Relaxed crystal structures

Al5Ge (Cmmm), relaxed in r2SCAN:
{"group": "Cmmm", "cell": {"a": 3.998, "b": 12.107, "c": 4.027}, "sites": [["Al", "2a", 0, 0, 0], ["Al", "4i", 0, 0.3309, 0], ["Al", "4j", 0, 0.1693, 0.5], ["Ge", "2c", 0.5, 0, 0.5]]}

Al2S3 (P61), no spin, relaxed in r2SCAN:
{"group": "P6_1", "cell": {"a": 6.495, "c": 17.986}, "sites": [["Al", "6a", 0.3599, 0.0153, 0], ["Al", "6a", -0.0076, 0.3247, -0.0045], ["S", "6a", 0.3415, 0.02, 0.1273], ["S", "6a", 0.0007, 0.3322, 0.1234], ["S", "6a", 0.656, 0.6703, 0.1216]]}

Al5Ge (Cmmm), relaxed in PBEsol:
{"group": "Cmmm", "cell": {"a": 4.043, "b": 12.191, "c": 4.011}, "sites": [["Al", "2a", 0, 0, 0], ["Al", "4i", 0, 0.3313, 0], ["Al", "4j", 0, 0.1689, 0.5], ["Ge", "2c", 0.5, 0, 0.5]]}
